Relaxed structures from a DFT study of the hcp Ru(0001) / 4 atomic planes of bcc Ta(110) / hcp Ru(0001) junction

They can include metastable forms and reference structures, such as a clean host or a free molecule. Learned potentials proposed many of the starting structures, and made any amorphous part.

The stack (Ru110Ta36), relaxed in r2SCAN under constraints:
146
Lattice="4.6805 0 0 -2.3402 14.8727 0 0 0 42" pbc="T T F"
Ru 3.12 0 6.5
Ru 0.78 1.352 6.5
Ru 3.12 2.704 6.5
Ru 0.78 4.056 6.5
Ru 3.12 5.408 6.5
Ru 0.78 6.76 6.5
Ru 3.12 8.112 6.5
Ru 0.78 9.464 6.5
Ru -1.56 10.817 6.5
Ru 0.78 12.169 6.5
Ru -1.56 13.521 6.5
Ru 0 0 8.631
Ru 2.34 1.352 8.631
Ru 0 2.704 8.631
Ru 2.34 4.056 8.631
Ru 0 5.408 8.631
Ru 2.34 6.76 8.631
Ru 0 8.112 8.631
Ru 2.34 9.464 8.631
Ru 0 10.817 8.631
Ru 2.34 12.169 8.631
Ru 0 13.521 8.631
Ru 3.139 -0.001 10.762
Ru 0.795 1.351 10.764
Ru 3.128 2.706 10.767
Ru 0.78 4.061 10.768
Ru 3.114 5.413 10.769
Ru 0.769 6.762 10.768
Ru 3.11 8.11 10.769
Ru 0.775 9.46 10.769
Ru -1.557 10.813 10.767
Ru 0.791 12.169 10.765
Ru -1.543 13.522 10.763
Ru 2.373 1.343 12.872
Ru 0.02 2.698 12.874
Ru 2.342 4.057 12.889
Ru -0.014 5.411 12.904
Ru 2.319 6.761 12.909
Ru -0.019 8.11 12.908
Ru 2.333 9.461 12.898
Ru 0.01 10.818 12.881
Ru 2.367 12.176 12.871
Ru 0.036 13.527 12.874
Ru -2.303 14.87 12.876
Ru 0.827 1.332 15.017
Ru 3.136 2.676 14.989
Ru 0.763 4.028 15.007
Ru 3.078 5.389 15.048
Ru 0.749 9.488 15.03
Ru -1.563 10.845 14.994
Ru 0.81 12.193 14.997
Ru -1.504 13.533 15.033
Ru 0.842 14.868 15.046
Ru 0.726 6.756 15.071
Ru 3.07 8.122 15.064
Ta 1.97 0.065 17.318
Ta 4.319 1.724 17.303
Ta 1.992 3.376 17.294
Ta -0.345 5.024 17.301
Ta 1.992 6.674 17.311
Ta -0.347 8.325 17.308
Ta 1.995 9.974 17.297
Ta -0.354 11.622 17.296
Ta 1.973 13.277 17.311
Ta -0.364 3.366 19.649
Ta 4.313 0.063 19.653
Ta 1.974 1.717 19.651
Ta 1.979 5.016 19.65
Ta -0.358 6.672 19.654
Ta 1.981 8.329 19.653
Ta -0.363 9.981 19.651
Ta 1.975 11.63 19.651
Ta -0.367 13.28 19.653
Ta 1.981 0.064 21.944
Ta 4.319 1.719 21.947
Ta 1.976 3.369 21.948
Ta -0.366 5.018 21.947
Ta 1.972 6.671 21.945
Ta -0.367 8.327 21.946
Ta 1.975 9.978 21.949
Ta -0.363 11.627 21.95
Ta 1.981 13.28 21.946
Ta 4.331 0.063 24.287
Ta 1.993 1.713 24.297
Ta -0.35 3.362 24.304
Ta 1.978 5.012 24.296
Ta -0.37 6.671 24.281
Ta 1.972 8.331 24.287
Ta -0.356 9.987 24.302
Ta 1.994 11.635 24.303
Ta -0.348 13.285 24.291
Ru 3.068 0.004 26.527
Ru 0.739 1.371 26.549
Ru -1.608 13.51 26.536
Ru 3.105 2.733 26.588
Ru 0.796 4.085 26.61
Ru 3.168 5.429 26.584
Ru 0.844 6.766 26.554
Ru 3.18 8.101 26.563
Ru 0.814 9.441 26.6
Ru -1.559 10.788 26.606
Ru 0.752 12.145 26.571
Ru 4.661 0 28.689
Ru 2.328 1.35 28.695
Ru 0.003 2.704 28.709
Ru 2.361 4.062 28.724
Ru 0.034 5.418 28.727
Ru 2.379 6.764 28.722
Ru 0.038 8.107 28.724
Ru 2.369 9.458 28.727
Ru 0.013 10.815 28.718
Ru 2.336 12.173 28.702
Ru -0.017 13.524 28.691
Ru 3.111 0.001 30.83
Ru 0.774 1.35 30.829
Ru 3.121 2.701 30.83
Ru 0.789 4.056 30.832
Ru 3.137 5.411 30.834
Ru 0.801 6.763 30.836
Ru 3.14 8.112 30.835
Ru 0.794 9.466 30.832
Ru -1.555 10.822 30.831
Ru 0.778 12.176 30.829
Ru -1.568 13.526 30.83
Ru 0.001 0.001 32.967
Ru 2.342 1.354 32.967
Ru 0.001 2.706 32.967
Ru 2.342 4.058 32.967
Ru 0.001 5.41 32.967
Ru 2.342 6.762 32.967
Ru 0.001 8.114 32.967
Ru 2.342 9.466 32.967
Ru 0.001 10.818 32.967
Ru 2.342 12.17 32.967
Ru 0.001 13.522 32.967
Ru 3.122 0.001 35.098
Ru 0.782 1.354 35.098
Ru 3.122 2.706 35.098
Ru 0.782 4.058 35.098
Ru 3.122 5.41 35.098
Ru 0.782 6.762 35.098
Ru 3.122 8.114 35.098
Ru 0.782 9.466 35.098
Ru -1.559 10.818 35.098
Ru 0.782 12.17 35.098
Ru -1.559 13.522 35.098

One of the parted halves (Ru55Ta36), relaxed in r2SCAN with the first 22 atoms held:
91
Lattice="4.6805 0 0 -2.3402 14.8727 0 0 0 42" pbc="T T F"
Ru 3.12 0 6.5
Ru 0.78 1.352 6.5
Ru 3.12 2.704 6.5
Ru 0.78 4.056 6.5
Ru 3.12 5.408 6.5
Ru 0.78 6.76 6.5
Ru 3.12 8.112 6.5
Ru 0.78 9.464 6.5
Ru -1.56 10.817 6.5
Ru 0.78 12.169 6.5
Ru -1.56 13.521 6.5
Ru 0 0 8.631
Ru 2.34 1.352 8.631
Ru 0 2.704 8.631
Ru 2.34 4.056 8.631
Ru 0 5.408 8.631
Ru 2.34 6.76 8.631
Ru 0 8.112 8.631
Ru 2.34 9.464 8.631
Ru 0 10.817 8.631
Ru 2.34 12.169 8.631
Ru 0 13.521 8.631
Ru 3.139 -0.001 10.761
Ru 0.795 1.351 10.764
Ru 3.127 2.706 10.766
Ru 0.779 4.062 10.768
Ru 3.113 5.413 10.769
Ru 0.769 6.762 10.768
Ru 3.111 8.109 10.769
Ru 0.776 9.459 10.769
Ru -1.557 10.814 10.766
Ru 0.792 12.169 10.764
Ru -1.542 13.522 10.761
Ru 2.371 1.343 12.871
Ru 0.018 2.699 12.875
Ru 2.34 4.058 12.89
Ru -0.015 5.411 12.906
Ru 2.319 6.761 12.912
Ru -0.019 8.11 12.908
Ru 2.334 9.462 12.895
Ru 0.012 10.819 12.878
Ru 2.368 12.177 12.87
Ru 0.036 13.526 12.874
Ru -2.304 14.869 12.876
Ru 0.825 1.331 15.011
Ru 3.134 2.675 14.987
Ru 0.763 4.028 15.011
Ru 0.754 9.491 15.025
Ru -1.556 10.846 14.989
Ru 0.816 12.193 14.999
Ru -1.5 13.531 15.038
Ru 0.843 14.867 15.045
Ru 3.079 5.39 15.053
Ru 0.729 6.758 15.072
Ru 3.074 8.126 15.062
Ta 1.974 0.101 17.318
Ta 4.324 1.759 17.302
Ta 1.997 3.411 17.295
Ta -0.341 5.059 17.305
Ta 1.995 6.707 17.313
Ta -0.344 8.356 17.308
Ta 1.997 10.005 17.296
Ta -0.354 11.657 17.297
Ta 1.975 13.314 17.314
Ta -0.362 3.399 19.647
Ta 1.97 5.05 19.649
Ta -0.367 10.015 19.646
Ta 1.984 11.664 19.648
Ta 4.333 0.099 19.655
Ta 1.989 1.751 19.65
Ta -0.373 6.706 19.653
Ta 1.968 8.363 19.65
Ta -0.349 13.315 19.653
Ta 1.989 0.097 21.971
Ta 4.324 1.749 21.971
Ta 1.972 3.402 21.97
Ta -0.377 5.054 21.972
Ta 1.959 6.707 21.973
Ta -0.38 8.36 21.972
Ta 1.968 10.012 21.971
Ta -0.362 11.663 21.97
Ta 1.987 13.316 21.971
Ta 4.324 0.096 24.206
Ta 1.98 1.75 24.207
Ta -0.368 3.402 24.208
Ta 1.966 5.054 24.208
Ta -0.378 6.707 24.208
Ta 1.964 8.358 24.208
Ta -0.371 10.01 24.208
Ta 1.977 11.663 24.207
Ta -0.358 13.316 24.206

One of the parted halves (Ru55), relaxed in r2SCAN with the first 22 atoms held:
55
Lattice="4.6805 0 0 -2.3402 14.8727 0 0 0 42" pbc="T T F"
Ru 0.001 0.001 32.967
Ru 2.342 1.354 32.967
Ru 0.001 2.706 32.967
Ru 2.342 4.058 32.967
Ru 0.001 5.41 32.967
Ru 2.342 6.762 32.967
Ru 0.001 8.114 32.967
Ru 2.342 9.466 32.967
Ru 0.001 10.818 32.967
Ru 2.342 12.17 32.967
Ru 0.001 13.522 32.967
Ru 3.122 0.001 35.098
Ru 0.782 1.354 35.098
Ru 3.122 2.706 35.098
Ru 0.782 4.058 35.098
Ru 3.122 5.41 35.098
Ru 0.782 6.762 35.098
Ru 3.122 8.114 35.098
Ru 0.782 9.466 35.098
Ru -1.559 10.818 35.098
Ru 0.782 12.17 35.098
Ru -1.559 13.522 35.098
Ru 3.123 0.002 26.631
Ru 0.782 1.353 26.631
Ru 3.123 2.706 26.63
Ru 0.781 4.057 26.631
Ru 3.123 5.41 26.631
Ru 0.781 6.761 26.631
Ru 3.123 8.114 26.631
Ru 0.782 9.465 26.631
Ru -1.557 10.818 26.631
Ru 0.781 12.17 26.631
Ru -1.558 13.521 26.631
Ru 0.002 0.001 28.682
Ru 2.343 1.353 28.682
Ru 0.002 2.705 28.681
Ru 2.342 4.058 28.682
Ru 0.002 5.409 28.682
Ru 2.343 6.762 28.682
Ru 0.002 8.114 28.681
Ru 2.343 9.466 28.682
Ru 0.002 10.818 28.682
Ru 2.342 12.17 28.682
Ru 0.002 13.522 28.682
Ru 3.125 -0.001 30.832
Ru 0.785 1.351 30.832
Ru 3.125 2.703 30.832
Ru 0.784 4.056 30.832
Ru 3.125 5.407 30.832
Ru 0.784 6.759 30.832
Ru 3.125 8.112 30.832
Ru 0.785 9.464 30.832
Ru -1.556 10.816 30.832
Ru 0.784 12.168 30.832
Ru -1.556 13.52 30.832
